Relaxed structures: Pnma LaYO3(001) on F-43m GaSb(110)

1 cell of LaYO3(001) on 2 of GaSb(110), with [100] along [001]; the film is strained by +1.8% and +0.6% in the plane and −1.0% along its normal. The learned potential PET-MAD placed the film on the substrate, for up to three pairs of terminations. DFT then relaxed up to 6 Å on each side of the interface, with the rest of the substrate held and the rest of the film rigid, and the same atoms of each slab alone.

The strained slab of Pnma LaYO3(001) alone (14 La, 42 O and 14 Y atoms), relaxed in r2SCAN+rVV10:
70
Lattice="0 6.1097 0 -8.6404 0 0 0 0 32" pbc="T T F"
O -4.098 5.08 6.544
O -0.206 5.083 6.537
O -6.471 0.654 7.023
La -6.473 4.409 7.127
La -2.15 4.059 7.219
Y -8.617 0.996 7.39
Y -4.326 0.993 7.396
O -2.152 1.601 7.648
O -7.985 2.989 8.392
O -4.97 2.983 8.396
O -8.325 0.191 9.322
O -4.617 0.188 9.33
O -2.155 4.596 9.427
La -6.472 1.54 10.044
Y -8.623 4.242 10.178
Y -4.324 4.237 10.18
La -2.147 0.862 10.345
O -6.476 3.917 10.904
O -3.658 2.44 11.344
O -0.644 2.456 11.352
O -0.643 5.487 11.945
O -3.702 5.441 11.982
O -6.47 0.829 12.339
La -2.156 3.947 12.98
Y -8.632 1.197 13.094
Y -4.31 1.197 13.098
La -6.467 4.56 13.214
O -2.155 1.565 13.852
O -7.993 3.026 14.241
O -4.932 3.058 14.218
O -4.925 0.006 14.884
O -7.984 6.075 14.851
O -2.155 4.618 15.244
La -6.466 1.505 15.884
Y -8.633 4.253 16.002
Y -4.312 4.253 16.001
La -2.156 0.891 16.118
O -6.471 3.883 16.759
O -3.698 2.388 17.12
O -0.634 2.427 17.147
O -3.702 5.441 17.792
O -0.643 5.487 17.756
O -6.47 0.829 18.15
La -2.156 3.947 18.791
Y -8.632 1.197 18.905
Y -4.31 1.197 18.909
La -6.467 4.56 19.025
O -2.155 1.565 19.663
O -4.932 3.058 20.029
O -7.993 3.026 20.052
O -4.925 0.006 20.695
O -7.984 6.075 20.662
O -2.15 4.604 21.086
La -6.475 1.565 21.652
Y -4.293 4.284 21.837
Y -0.01 4.279 21.839
La -2.162 0.868 21.977
O -6.47 3.938 22.579
O -4.047 2.208 22.67
O -0.262 2.198 22.662
O -3.639 5.525 23.619
O -0.67 5.526 23.612
O -6.474 0.779 24.441
Y -4.305 1.428 24.62
Y -0.004 1.428 24.616
La -6.472 4.466 24.797
O -2.154 1.786 24.937
La -2.156 4.137 24.927
O -8.434 3.454 25.467
O -4.511 3.454 25.476
